Relaxed structures: amorphous SiO2/HfO2 with an oxide layer of 75% Cs and 25% Y

Each slab has the added oxide between SiO2 below and HfO2 above. Learned potentials melted, quenched and relaxed it. DFT then relaxed only its middle, for up to 12 steps.

A slab (Cs6Hf24O102Si24Y2), relaxed in r2SCAN:
158
Lattice="10.5 0 0 0 10.5 0 0 0 30" pbc="T T F"
O 5.676 0.878 5.046
O 5.989 3.707 5.178
O 4.788 8.552 5.262
O 7.83 5.786 5.453
O 5.156 6.067 5.808
Si 5.959 2.256 5.928
O -0.001 6.681 5.901
O 2.629 6.923 5.94
Si 5.198 10.013 5.865
Si 6.423 5.077 5.954
Si 4.192 7.309 6.168
O 2.158 2.069 6.322
O 1.403 4.589 6.317
Si 8.938 6.659 6.308
O 8.448 8.192 6.301
O 8.978 0.225 6.536
O 3.774 10.405 6.534
O 7.445 2.252 6.551
Si 1.363 6.176 6.641
O 10.113 2.678 6.844
O 6.44 9.789 6.886
O 4.737 2.256 7.028
Si 1.163 3.161 7.004
Si 3.377 1.341 7.118
Si 8.837 1.728 7.148
Si 8.029 9.513 7.094
O 6.666 4.734 7.548
O 8.926 6.031 7.819
O 4.245 7.67 7.765
O 1.363 6.406 8.268
O 6.693 7.176 8.389
Si 7.486 5.762 8.502
O 2.813 1.052 8.615
O 1.645 3.34 8.559
O 8.263 9.516 8.704
O 8.643 1.626 8.756
Si 5.213 7.354 9.006
Si 2.2 2.229 9.642
Si 8.189 0.333 9.665
O 3.169 4.687 9.673
Si 1.762 5.563 9.658
O 5.035 8.783 9.81
O 7.73 5.116 9.912
O 5.1 6.227 10.135
O 6.658 0.394 10.174
O 0.766 2.146 10.452
Cs 1.551 9.392 10.528
O 0.666 4.797 10.573
O 3.378 2.268 10.74
O 2.481 6.63 10.768
O 9.203 0.085 10.858
Si 3.813 5.615 10.866
Si 5.783 9.731 10.915
Si 0.192 3.411 11.385
Si 7.935 4.938 11.503
O 4.652 0.089 11.716
O 9.149 3.84 11.656
O 6.66 8.686 11.77
Si 3.927 1.506 12.094
O 6.629 4.227 12.078
O 8.17 6.42 12.116
O 4.13 5.01 12.294
Si 9.171 10.416 12.517
O 9.086 8.757 12.742
O 0.242 0.3 12.796
O 0.807 3.001 12.826
Si 7.678 7.885 12.796
O 2.647 1.064 12.943
O 4.845 2.551 12.905
Si 5.339 4.11 13.047
O 8.077 0.709 13.269
Si 1.147 1.475 13.535
Cs 0.337 6.501 13.831
O 7.045 7.677 14.214
O 5.601 4.594 14.515
O 1.045 1.406 15.071
Cs 7.928 2.526 15.349
O 8.524 5.402 15.527
Y 6.541 6.238 15.842
Cs 3.684 10.01 15.919
Cs 9.792 9.767 15.986
Cs 3.064 4.824 16.065
O 4.803 7.3 16.623
O 0.859 6.97 16.718
Y 10.079 5.118 16.911
O 0.87 3.412 17.091
O 6.671 6.224 18.271
O 2.981 1.075 18.398
O 6.347 1.024 18.519
O 9.812 1.259 18.506
O 6.29 3.495 18.545
O 9.181 3.882 18.511
O 2.893 6.29 18.523
O 2.876 8.805 18.464
Hf 4.644 7.48 18.608
O 6.45 8.754 18.587
O 9.754 8.866 18.601
Hf 1.268 2.317 18.665
O 3.077 3.558 18.664
O 9.765 6.375 18.667
Hf 1.176 7.453 18.694
Hf 8.038 2.225 19.032
Hf 4.649 2.223 19.059
Hf 8.109 7.536 19.088
Hf 6.402 4.895 20.037
Hf 2.853 10.096 20.047
Hf 2.907 4.964 20.084
O 4.739 6.02 20.114
Hf 6.331 10.103 20.102
Hf 9.922 10.226 20.084
O 1.167 0.762 20.184
Hf 9.806 4.914 20.158
O 1.11 6.002 20.219
O 8.107 0.75 20.391
O 4.594 0.772 20.417
O 0.994 3.49 20.366
O 8.054 6.059 20.487
O 4.61 8.749 20.465
O 1.127 8.755 20.49
O 4.68 3.518 20.615
O 8.041 3.464 20.635
O 8.07 8.778 20.629
O 2.851 4.646 22.222
O 6.348 4.649 22.222
O 9.842 4.65 22.223
O 2.85 9.896 22.223
O 6.349 9.9 22.224
O 9.842 9.901 22.224
O 2.854 2.12 22.414
O 6.355 2.123 22.42
O 9.854 2.124 22.42
O 2.855 7.371 22.416
O 6.355 7.373 22.42
O 9.853 7.375 22.42
Hf 1.104 3.237 22.706
Hf 4.604 3.238 22.707
Hf 8.103 3.24 22.709
Hf 1.105 8.487 22.707
Hf 4.605 8.487 22.708
Hf 8.103 8.49 22.711
Hf 2.854 0.651 23.807
Hf 6.354 0.652 23.809
Hf 9.853 0.654 23.809
Hf 2.855 5.9 23.805
Hf 6.354 5.9 23.808
Hf 9.853 5.903 23.808
O 1.107 1.799 24.233
O 4.602 1.799 24.234
O 8.105 1.802 24.235
O 1.101 4.608 24.175
O 4.604 4.606 24.178
O 8.099 4.61 24.181
O 1.107 7.048 24.232
O 4.604 7.048 24.234
O 8.105 7.051 24.236
O 1.101 9.858 24.177
O 4.605 9.857 24.179
O 8.099 9.861 24.184

A slab (Cs6Hf24O102Si24Y2), relaxed in r2SCAN:
158
Lattice="10.5 0 0 0 10.5 0 0 0 30" pbc="T T F"
O 8.543 4.627 5.236
O 1.223 1.496 5.268
O 0.797 4.043 5.26
O 10.306 6.548 5.258
O 5.775 4.204 5.497
O 3.434 2.932 5.552
O 0.224 9.252 5.596
Si 10.056 5 5.741
Si 1.808 2.898 5.876
Si 1.114 0.074 6.049
Si 7.151 4.893 6.06
O 6.842 6.506 6.093
O 2.092 7.518 6.089
Si 0.482 7.724 6.141
O 2.669 10.062 6.102
O 4.549 8.046 6.398
Si 4.738 3.371 6.455
Si 3.081 8.616 6.736
Si 5.918 7.465 7.029
O 5.706 2.26 7.225
O 0.391 0.531 7.417
O 10.038 4.964 7.372
O 1.788 3.089 7.514
O 7.397 4.171 7.507
O 6.677 8.809 7.511
O 8.363 1.619 7.602
O 4.088 4.281 7.651
O 0.072 7.45 7.716
Si 7.131 2.637 7.992
Si 9.507 0.617 8.224
O 5.611 6.534 8.322
O 2.691 8.867 8.302
O 8.942 9.605 8.329
Si 2.647 4.184 8.386
O 1.87 5.605 8.376
Si 0.286 5.98 8.397
Si 7.537 9.067 8.857
O 4.526 10.134 9.187
Si 2.971 9.873 9.517
O 2.093 0.752 9.572
O 6.696 2.702 9.553
O 9.966 0.974 9.76
O 3.203 3.667 9.841
O 7.463 7.782 9.782
O 6.985 10.357 9.789
O 10.35 5.734 9.925
Si 6.149 6.683 9.887
O 0.767 3.188 10.128
O 8.732 3.616 10.134
Si 5.496 0.161 10.341
Si 0.872 1.56 10.312
O 7.09 5.429 10.264
Si 10.092 4.231 10.596
O 4.775 1.539 10.74
Si 7.096 3.872 10.712
O 5.038 7.122 10.882
Si 4.19 3.022 10.968
O 2.855 9.215 11.033
O 5.433 3.933 11.335
Cs 2.69 6.088 11.754
O 5.337 9.849 11.768
O 1.053 1.295 11.907
Cs 9.273 7.804 11.994
O 10.155 4.53 12.185
O 3.189 2.885 12.274
O 7.639 3.622 12.318
Si 3.833 9.558 12.32
Cs 7.845 0.807 12.888
Si 2.291 1.682 12.941
O 3.26 0.371 13.061
Si 8.806 4.423 13.187
O 3.798 8.409 13.463
O 8.363 5.859 13.652
O 1.749 2.061 14.369
O 9.236 3.465 14.409
Cs 5.492 4.546 14.386
Si 4.237 7.945 14.955
O 5.812 7.575 15.114
O 9.243 0.574 15.329
Y 10.475 2.269 15.535
O 3.326 6.724 15.505
O 6.4 10.358 15.892
Cs 9.946 6.476 15.98
O 4.064 9.032 16.244
Hf 8.079 0.68 16.843
O 3.714 2.912 16.764
Hf 6.207 8.559 16.819
Y 4.635 0.98 16.945
O 6.609 2.234 16.927
O 1.417 8.293 17.115
O 8.084 8.438 17.225
O 9.11 2.453 17.296
Hf 3.131 7.424 17.463
Hf 7.569 3.509 18.195
O 2.471 0.225 18.27
O 2.807 5.537 18.258
O 5.168 7.397 18.278
O 9.638 10.368 18.255
O 8.909 5.099 18.426
O 6.521 10.172 18.45
Hf 3.899 3.724 18.474
O 5.828 4.656 18.502
Hf 0.941 9.393 18.717
O 4.679 1.828 19.03
Hf 8.331 9.082 19.184
O 10.035 7.931 19.447
O 2.434 7.902 19.462
O 7.33 2.37 19.719
O 2.507 2.992 19.694
O 7.528 7.412 19.934
Cs 10.2 2.435 19.997
Hf 5.995 6.103 19.951
Hf 2.794 1.031 20.085
Hf 9.248 6.13 20.072
Hf 6.137 0.846 20.161
Hf 2.373 6.118 20.208
O 1.108 10.377 20.53
O 0.609 5.318 20.586
O 4.205 5.3 20.6
O 7.591 5.03 20.68
O 7.736 10.223 20.713
O 4.34 10.412 20.702
O 2.483 1.096 22.306
O 5.988 1.096 22.306
O 9.476 1.099 22.311
O 5.987 6.349 22.315
O 2.492 6.351 22.311
O 9.486 6.351 22.32
O 2.487 3.822 22.497
O 5.986 3.821 22.506
O 9.483 3.825 22.509
O 2.482 9.07 22.505
O 5.986 9.068 22.507
O 9.482 9.071 22.512
Hf 0.737 4.941 22.796
Hf 4.237 4.94 22.794
Hf 7.734 4.941 22.801
Hf 0.732 10.188 22.794
Hf 4.235 10.184 22.788
Hf 7.732 10.188 22.795
Hf 5.983 2.348 23.892
Hf 2.485 2.353 23.888
Hf 9.482 2.353 23.896
Hf 2.485 7.602 23.898
Hf 5.984 7.601 23.902
Hf 9.484 7.604 23.905
O 0.732 1.061 24.262
O 4.235 1.057 24.258
O 7.73 1.058 24.269
O 0.738 3.501 24.317
O 4.231 3.499 24.318
O 7.732 3.5 24.326
O 0.743 6.309 24.27
O 4.235 6.306 24.271
O 7.733 6.308 24.277
O 0.734 8.752 24.326
O 4.234 8.75 24.322
O 7.732 8.752 24.33

A slab (Cs6Hf24O102Si24Y2), relaxed in r2SCAN:
158
Lattice="10.5 0 0 0 10.5 0 0 0 30" pbc="T T F"
O 5.078 5.465 5.236
O 4.267 8.167 5.183
O 4.216 2.88 5.311
O 3.462 0.288 5.425
O 9.48 2.924 5.623
O 1.594 2.156 5.705
O 6.843 3.628 5.675
O 1.657 8.867 5.822
Si 5.261 3.991 5.936
Si 5.203 6.975 5.862
Si 3.259 9.254 5.933
Si 3.172 1.799 5.982
O 6.788 7.422 5.964
O 10.28 0.239 6.058
O 8.656 5.58 6.145
Si 8.335 3.964 6.25
O 9.494 8.159 6.194
Si 0.085 1.847 6.254
Si 0.212 9.227 6.545
Si 8.275 7.118 6.626
O 4.516 6.729 7.301
O 4.916 3.97 7.548
O 3.715 9.208 7.503
O 3.427 1.845 7.593
O 8.313 3.641 7.83
O 0.013 2.103 7.855
O 8.092 7.309 8.246
O 0.502 9.185 8.164
Si 3.869 7.798 8.301
Si 4.4 2.756 8.521
Si 9.313 2.744 8.724
O 2.362 7.375 8.729
O 5.733 1.923 8.916
Si 1.142 8.274 9.326
O 8.334 1.644 9.439
O 4.842 7.762 9.636
O 10.447 7.295 9.71
Si 8.791 7.39 9.71
Si 6.883 2.128 9.971
O 3.656 3.104 9.952
O 9.964 3.546 9.975
O 8.598 5.801 10.111
O 6.805 3.713 10.288
O 1.639 9.193 10.548
O 8.24 8.454 10.696
Si 9.517 4.796 10.905
O 2.122 1.224 11.088
Si 5.138 7.147 11.105
O 6.589 1.41 11.385
Si 3.064 2.5 11.366
O 6.224 5.969 11.37
O 0.332 5.316 11.648
O 3.716 6.505 11.635
Si 6.91 4.558 11.657
Si 2.026 10.211 11.768
O 8.474 4.41 12.124
O 3.587 9.918 12.15
O 2.197 3.582 12.214
O 5.545 8.269 12.217
Cs 9.459 1.313 12.445
O 4.26 2.073 12.416
Si 5.851 2.072 12.676
O 6.214 3.672 12.874
Si 1.13 4.616 12.872
Cs 9.543 7.923 13.04
O 1.064 10.128 13.008
Si 4.434 9.004 13.135
Si 3.432 6.387 13.228
O 1.928 5.876 13.522
O 6.567 1.265 13.871
O 3.472 7.896 13.863
O 0.192 4.022 14.016
O 4.45 5.465 14.011
O 5.092 9.779 14.375
O 7.55 5.957 14.855
Si 6.426 0.037 14.965
O 7.592 9.436 15.143
Hf 5.844 4.893 15.31
Y 9.147 4.491 15.633
Cs 2.24 2.584 15.723
O 7.263 3.523 15.979
O 4.747 3.512 16.194
Y 7.561 7.501 16.338
O 6.073 0.721 16.353
Cs 1.862 6.561 16.396
O 5.626 6.358 16.776
O 9.486 6.411 16.833
Cs 3.472 9.89 16.771
O 10.144 3.089 16.931
Cs 9.834 10.318 17.1
Hf 6.044 2.508 17.377
O 4.499 1.513 18.359
O 7.863 1.868 18.378
O 3.084 4.883 18.403
O 8.032 7.93 18.5
Hf 4.707 6.012 18.604
O 3.716 7.814 18.594
O 5.786 4.222 18.692
O 8.428 4.667 18.705
Hf 9.828 3.071 18.846
Hf 9.577 6.429 18.937
O 1.385 2.615 19.143
O 1.581 9.958 19.063
O 0.76 7.447 19.197
O 0.318 4.825 19.556
O 9.978 1.14 19.768
Hf 2.396 8.184 20.002
O 6.197 10.124 19.988
Hf 2.205 4.387 20.064
O 6.024 6.436 20.085
Hf 1.427 0.971 20.236
Hf 4.739 1.114 20.202
Hf 7.875 1.059 20.219
Hf 7.094 4.455 20.199
Hf 7.152 8.244 20.271
O 6.196 2.428 20.477
O 3.127 6.238 20.681
O 8.519 6.457 20.706
O 3.262 2.614 20.755
O 8.616 3.001 20.755
O 8.565 9.663 20.772
O 3.354 10.027 20.768
O 2.032 1.063 22.368
O 7.281 1.06 22.368
O 2.031 4.561 22.37
O 7.279 4.562 22.37
O 2.031 8.062 22.367
O 7.282 8.058 22.367
O 4.559 1.062 22.569
O 9.811 1.059 22.568
O 4.559 4.565 22.568
O 9.809 4.556 22.569
O 4.56 8.063 22.566
O 9.81 8.06 22.566
Hf 3.449 2.813 22.852
Hf 8.698 2.808 22.854
Hf 3.448 6.314 22.853
Hf 8.699 6.309 22.852
Hf 3.449 9.811 22.853
Hf 8.7 9.81 22.852
Hf 0.787 1.058 23.956
Hf 6.034 1.06 23.955
Hf 0.785 4.557 23.955
Hf 6.034 4.562 23.956
Hf 0.784 8.058 23.954
Hf 6.037 8.06 23.954
O 2.083 2.809 24.326
O 7.329 2.81 24.325
O 2.083 6.312 24.326
O 7.333 6.313 24.327
O 2.083 9.81 24.326
O 7.332 9.813 24.324
O 4.889 2.814 24.381
O 10.141 2.807 24.38
O 4.892 6.314 24.38
O 10.142 6.308 24.378
O 4.891 9.811 24.38
O 10.141 9.808 24.379

A slab (Cs6Hf24O102Si24Y2), relaxed in r2SCAN:
158
Lattice="10.5 0 0 0 10.5 0 0 0 30" pbc="T T F"
O 6.141 0.869 5.165
O 5.346 5.989 5.344
O 4.824 8.987 5.286
O 6.362 3.542 5.392
O 8.602 1.873 5.452
O 3.577 0.885 5.786
Si 7.016 2.098 5.792
Si 4.957 0.007 5.894
O 0.947 1.643 5.926
O 10.083 3.88 5.915
O 1.465 5.712 6.02
O 9.335 6.486 5.976
Si 5.143 7.518 5.954
Si 9.977 2.309 6.261
Si 5.979 4.816 6.322
O 6.708 7.78 6.434
Si 10.425 5.354 6.472
Si 2.174 0.802 6.606
O 1.809 9.721 6.578
O 3.753 7.246 6.817
Si 7.979 6.825 6.852
O 7.331 5.355 7.041
Si 2.366 6.455 7.171
O 6.782 2.084 7.405
O 5.356 10.391 7.491
O 5.014 4.557 7.602
O 1.222 7.476 7.716
O 9.706 1.882 7.808
Si 1.21 9.049 7.926
O 10.347 5.186 8.087
O 2.41 1.189 8.203
O 8.545 7.534 8.172
O 10.334 9.829 8.201
Si 6.513 0.741 8.262
O 2.702 5.34 8.298
O 7.905 10.429 8.281
Si 9.359 0.531 8.642
Si 4.13 4.897 8.919
O 2.112 9.382 9.278
Si 2.35 0.441 9.605
Si 10.382 5.22 9.7
Si 8.418 7.358 9.748
O 6.232 1.15 9.802
O 4.079 3.477 9.75
O 4.483 5.993 10.058
O 9.188 0.954 10.179
O 0.249 3.724 10.249
O 8.914 5.829 10.159
O 6.932 7.714 10.188
O 1.14 1.163 10.4
O 0.941 6.196 10.428
O 9.385 8.496 10.384
O 3.636 0.877 10.451
O 4.712 8.596 10.76
Si 3.86 2.422 10.951
Si 0.949 2.596 11.169
Si 4.257 7.131 11.23
Si 6.319 1.056 11.424
Si 6.304 8.373 11.577
O 2.469 2.889 11.721
Si 9.186 1.096 11.774
O 5.151 2.136 11.925
O 2.789 7.102 11.93
O 6.305 10.03 11.946
Si 1.229 6.56 12.005
Si 9.35 8.616 12.005
O 7.697 1.673 12.097
O 10.312 2.187 12.288
O 5.494 7.088 12.37
O 0.15 7.753 12.448
O 7.876 8.128 12.492
O 9.572 10.18 12.464
O 1.078 5.361 13.031
Cs 2.5 9.952 13.297
Cs 8.6 5.048 13.595
O 1.392 7.915 14.938
Y 1.711 5.744 15.233
Cs 5.603 2.541 15.39
Cs 5.35 8.228 15.57
Cs 0.82 2.221 15.724
Cs 8.919 8.481 15.729
O 3.264 4.28 15.944
O 10.302 5.206 16.078
O 6.841 0.045 16.332
O 3.163 10.064 16.259
O 3.008 6.809 16.732
Hf 1.893 8.588 16.704
O 0.386 9.946 17.03
Hf 3.602 5.113 17.704
O 5.479 4.209 17.921
O 0.719 7.265 17.974
O 5.203 1.681 18.116
O 8.401 4.261 18.11
O 1.608 4.566 18.127
Hf 10.197 5.394 18.083
Hf 6.87 0.418 18.183
O 8.69 1.593 18.174
O 5.193 6.685 18.205
O 8.47 6.785 18.198
Y 3.469 0.407 18.322
O 1.464 1.566 18.384
Hf 10.197 0.294 18.698
Hf 6.867 5.474 18.695
O 8.361 9.603 18.747
O 2.851 8.878 18.829
O 5.423 9.623 18.919
O 3.487 4.045 19.59
Hf 5.157 2.9 19.749
Hf 1.65 3.058 19.721
O 10.32 4.019 19.737
Hf 4.864 7.923 19.704
Hf 8.585 2.925 19.76
Hf 1.47 7.775 19.798
Hf 8.749 7.988 19.796
O 0.043 9.223 19.938
O 6.871 1.573 20.196
O 6.827 4.176 20.187
O 6.806 7.064 20.208
O 3.404 1.595 20.256
O 10.23 1.567 20.32
O 10.261 6.637 20.258
O 3.237 6.794 20.278
O 1.561 2.743 21.91
O 5.054 2.745 21.908
O 8.562 2.742 21.907
O 1.559 7.992 21.905
O 5.054 7.995 21.904
O 8.562 7.993 21.902
O 1.563 0.216 22.099
O 5.062 0.22 22.099
O 8.563 0.218 22.1
O 1.565 5.465 22.1
O 5.062 5.468 22.099
O 8.564 5.466 22.094
Hf 3.312 1.337 22.392
Hf 6.814 1.335 22.391
Hf 10.314 1.334 22.392
Hf 3.312 6.586 22.391
Hf 6.814 6.584 22.386
Hf 10.315 6.583 22.387
Hf 1.563 3.999 23.494
Hf 5.062 4.002 23.491
Hf 8.565 4.001 23.487
Hf 1.562 9.248 23.489
Hf 8.563 9.247 23.487
Hf 5.062 9.251 23.489
O 3.312 2.709 23.864
O 6.812 2.71 23.859
O 10.313 2.707 23.862
O 10.312 5.15 23.916
O 3.315 5.152 23.921
O 6.816 5.15 23.914
O 3.31 7.959 23.86
O 6.813 7.958 23.854
O 10.312 7.956 23.857
O 3.314 10.401 23.918
O 6.813 10.399 23.917
O 10.314 10.397 23.919

A slab (Cs6Hf24O102Si24Y2), relaxed in r2SCAN:
158
Lattice="10.5 0 0 0 10.5 0 0 0 30" pbc="T T F"
O 1.266 4.502 5.213
O 0.423 7.21 5.322
O 9.204 5.132 5.39
O 2.024 1.841 5.538
O 6.231 4.824 5.578
O 7.524 7.031 5.647
O 1.295 9.807 5.606
O 6.347 9.361 5.728
Si 0.225 5.643 5.778
O 9.134 9.117 5.761
O 3.734 3.728 5.922
Si 2.143 3.384 6.042
Si 7.704 5.474 5.984
Si 0.193 8.676 6.046
O 3.873 10.435 6.13
Si 7.675 8.526 6.208
Si 2.305 0.413 6.272
Si 4.957 4.532 6.606
Si 5.14 9.681 6.803
O 4.251 5.845 7.245
O 0.579 5.734 7.371
O 7.866 5.01 7.533
O 4.654 8.32 7.542
O 1.551 3.405 7.584
O 0.396 8.59 7.638
O 5.615 3.677 7.823
O 7.579 8.41 7.834
O 2.048 0.667 7.856
O 5.914 10.472 8.005
O 7.849 2.363 8.272
Si 4.088 7.032 8.332
Si 7.139 3.821 8.352
Si 1.022 4.642 8.496
O 2.556 7.418 8.682
Si 7.001 9.549 8.828
Si 1.189 8.236 8.986
O 8.254 0.008 9.253
Si 2.282 0.522 9.412
O 3.874 0.442 9.616
O 2.267 4.436 9.609
O 10.292 4.778 9.563
Si 7.858 1.528 9.675
O 4.864 6.715 9.696
O 1.56 9.61 9.813
O 7.109 4.315 9.884
O 0.167 7.4 9.93
O 6.317 1.572 10.174
O 1.742 1.817 10.243
O 6.387 9.088 10.264
Si 4.822 1.278 10.631
Si 10.186 6.004 10.646
Si 2.535 3.21 10.685
O 4.103 2.721 10.844
O 8.806 2.023 10.857
O 8.64 6.08 11.143
Si 7.398 5.008 11.304
Si 4.747 6.624 11.327
O 3.356 5.94 11.694
O 6.059 5.779 11.807
Si 5.79 9.343 11.79
O 4.942 0.257 11.894
O 0.648 5.85 11.921
O 4.786 8.095 12.024
Cs 10.025 9.824 11.975
O 2.158 3.734 12.155
O 7.748 3.872 12.402
Si 8.645 2.457 12.473
Si 2.087 5.331 12.554
O 6.921 9.417 12.911
O 7.634 1.346 13.144
O 10.018 2.546 13.195
Cs 5.15 3.207 14.124
O 2.206 5.693 14.058
Si 7.518 10.464 14.082
O 8.855 9.769 14.639
Cs 9.694 6.55 14.799
O 6.63 0.283 15.367
Cs 0.487 1.109 15.421
Y 2.652 5.338 16.213
O 6.458 8.094 16.216
O 4.946 5.183 16.3
Cs 3.932 10.392 16.32
O 0.844 4.313 16.453
O 3.324 3.137 16.567
Cs 8.434 3.588 16.747
Hf 7.797 9.578 16.905
Hf 5.583 6.88 17.405
O 3.662 7.405 17.36
O 8.807 7.85 17.369
O 9.284 0.248 17.543
Hf 4.744 3.719 17.876
O 6.127 2.325 18.009
Y 1.451 3.032 18.091
O 1.498 0.732 18.342
O 6.389 5.174 18.252
O 3.078 5.148 18.524
O 6.649 10.12 18.471
O 0.936 7.968 18.561
O 9.926 5.342 18.724
Hf 9.652 7.305 19.007
O 9.904 2.492 19.076
O 3.34 2.564 19.195
Hf 2.666 7.379 19.262
O 6.375 7.592 19.338
Hf 10.071 0.558 19.386
O 3.321 9.212 19.561
Hf 2.932 0.595 19.914
Hf 6.511 2.163 19.948
O 8.918 9.068 19.884
O 5.194 3.813 20.116
O 7.787 3.733 20.239
Hf 6.522 5.554 20.19
Hf 7 9.362 20.223
O 1.273 3.735 20.293
Hf 9.781 4.232 20.294
Hf 3.135 4.406 20.397
O 8.076 0.919 20.542
O 4.979 0.959 20.641
O 4.567 6.21 20.647
O 8.428 6.291 20.652
O 1.666 6.369 20.654
O 1.165 0.848 20.759
O 3.057 4.987 22.3
O 6.56 4.978 22.303
O 10.057 4.982 22.3
O 3.052 10.233 22.3
O 6.558 10.229 22.305
O 10.048 10.232 22.303
O 3.057 2.257 22.502
O 6.557 2.254 22.509
O 10.055 2.257 22.504
O 3.055 7.509 22.486
O 6.554 7.503 22.494
O 10.052 7.507 22.49
Hf 1.304 1.143 22.79
Hf 4.805 1.143 22.796
Hf 8.306 1.14 22.797
Hf 1.303 6.392 22.778
Hf 4.803 6.39 22.784
Hf 8.304 6.388 22.784
Hf 3.057 3.729 23.886
Hf 6.559 3.725 23.89
Hf 10.059 3.728 23.888
Hf 3.053 8.973 23.879
Hf 6.555 8.97 23.884
Hf 10.053 8.971 23.882
O 1.308 2.577 24.317
O 4.806 2.577 24.323
O 8.308 2.575 24.325
O 1.306 5.017 24.251
O 4.804 5.016 24.256
O 8.309 5.015 24.258
O 1.305 7.821 24.306
O 4.801 7.821 24.31
O 8.304 7.819 24.311
O 1.3 10.262 24.255
O 4.8 10.261 24.258
O 8.303 10.259 24.264

A slab (Cs6Hf24O102Si24Y2), relaxed in r2SCAN:
158
Lattice="10.5 0 0 0 10.5 0 0 0 30" pbc="T T F"
O 4.432 2.27 5.162
O 1.666 3.479 5.279
O 6.175 0.134 5.447
O 9.395 3.806 5.506
O 7.003 2.709 5.579
O 8.606 9.774 5.83
Si 5.783 1.675 5.889
Si 3.135 2.977 5.895
O 7.207 5.324 6.122
O 6.801 7.912 6.104
Si 0.353 3.848 6.23
Si 7.929 3.869 6.232
O 0.163 8.031 6.153
Si 7.053 9.508 6.273
O 0.58 0.2 6.387
O 3.737 4.37 6.46
O 2.503 6.864 6.606
Si 10.016 9.482 6.57
O 0.433 5.36 6.847
O 2.725 1.775 6.9
Si 6.63 6.561 7.009
Si 0.928 6.899 7.06
Si 3.577 5.791 7.205
O 5.041 6.431 7.297
Si 1.262 1.297 7.39
O 0.365 2.667 7.377
O 5.627 1.62 7.523
O 8.175 3.65 7.819
O 6.676 9.743 7.846
O 9.646 9.429 8.138
O 7.392 6.573 8.453
Si 6.426 0.661 8.581
O 2.892 5.455 8.637
O 0.65 7.372 8.615
O 1.536 0.612 8.818
O 7.923 1.244 8.844
Cs 3.83 8.989 8.978
Si 8.104 2.813 9.211
Si 1.659 6.189 9.531
Si 9.698 9.383 9.724
O 5.585 0.377 9.87
O 0.641 5.012 9.856
Si 7.752 6.996 9.962
O 6.813 3.204 10.092
O 9.352 3.243 10.145
O 8.521 8.414 10.234
Si 0.956 0.261 10.335
O 0.745 9.119 10.3
O 9.808 0.424 10.368
O 8.713 5.837 10.47
O 4.844 4.74 10.7
Si 9.815 4.686 10.716
O 2.289 6.887 10.836
O 6.35 7.127 10.78
Si 5.966 3.697 11.349
O 1.854 0.716 11.555
Si 5.515 5.963 11.577
O 6.639 4.958 12.232
O 10.11 4.759 12.285
O 5.542 2.546 12.368
O 2.24 4.8 12.362
Si 2.732 6.352 12.38
O 4.353 6.715 12.373
Cs 5.28 9.94 12.564
O 0.818 2.633 12.916
Si 1.818 1.381 13.1
Si 0.913 4.238 13.158
Cs 10.114 8.433 13.165
O 3.326 1.845 13.361
O 2.099 7.123 13.593
Si 4.606 2.78 13.756
O 1.304 0.412 14.241
O 4.405 4.254 14.193
O 0.781 4.641 14.672
O 5.406 1.873 14.884
Cs 8.943 1.665 15.126
O 8.682 8.907 15.543
O 4.391 9.986 15.507
Y 1.698 6.331 15.705
O 1.207 8.507 15.913
Si 5.041 0.832 16.115
Y 2.202 10.342 16.25
Cs 6.139 7.926 16.406
Cs 5.732 4.318 16.729
O 6.47 0.804 16.915
Hf 9.943 8.641 16.875
O 10.351 6.537 16.976
O 3.819 1.317 17.106
O 3.261 5.841 17.086
O 10.446 0.16 17.314
O 2.31 9.995 18.543
O 9.099 8.028 18.713
O 8.63 2.349 18.782
Hf 6.872 1.122 18.885
O 4.902 7.345 18.9
O 1.672 7.533 18.857
O 1.676 2.032 19.018
O 5.245 2.399 18.989
Hf 3.217 6.207 18.992
Hf 10.381 6.347 18.966
Hf 10.266 1.039 19.091
Hf 3.607 0.861 19.215
O 5.463 10.214 19.262
O 9.15 4.95 19.376
O 1.365 4.989 19.363
O 8.379 10.433 19.456
O 3.672 4.541 20.091
Hf 1.819 8.864 20.343
Hf 1.814 3.404 20.439
O 6.803 4.603 20.439
Hf 5.09 8.546 20.415
O 0.155 10.04 20.386
Hf 8.498 3.554 20.491
Hf 8.847 8.816 20.534
Hf 5.262 3.502 20.657
O 3.487 9.89 20.726
O 10.409 2.524 20.848
O 6.955 2.03 20.89
O 3.451 2.126 20.916
O 3.35 7.357 20.909
O 10.427 7.435 20.874
O 7 8.049 20.908
O 1.702 0.346 22.512
O 8.71 0.346 22.513
O 5.203 0.35 22.512
O 1.701 5.596 22.513
O 5.2 5.599 22.511
O 8.71 5.598 22.513
O 1.702 2.874 22.709
O 5.198 2.877 22.705
O 8.699 2.875 22.71
O 1.698 8.124 22.712
O 5.198 8.126 22.709
O 8.695 8.124 22.711
Hf 3.449 1.763 22.996
Hf 6.948 1.765 22.997
Hf 10.45 1.761 22.996
Hf 3.447 7.014 22.998
Hf 6.946 7.013 22.999
Hf 10.447 7.011 22.999
Hf 1.701 4.348 24.097
Hf 5.199 4.349 24.096
Hf 8.702 4.348 24.097
Hf 1.699 9.599 24.098
Hf 5.199 9.599 24.097
Hf 8.699 9.598 24.098
O 3.448 0.394 24.469
O 6.951 0.393 24.467
O 10.451 0.392 24.47
O 3.451 3.202 24.522
O 6.947 3.203 24.521
O 10.451 3.202 24.52
O 3.449 5.644 24.47
O 6.95 5.642 24.468
O 10.451 5.643 24.472
O 3.449 8.454 24.523
O 6.945 8.452 24.525
O 10.446 8.451 24.522
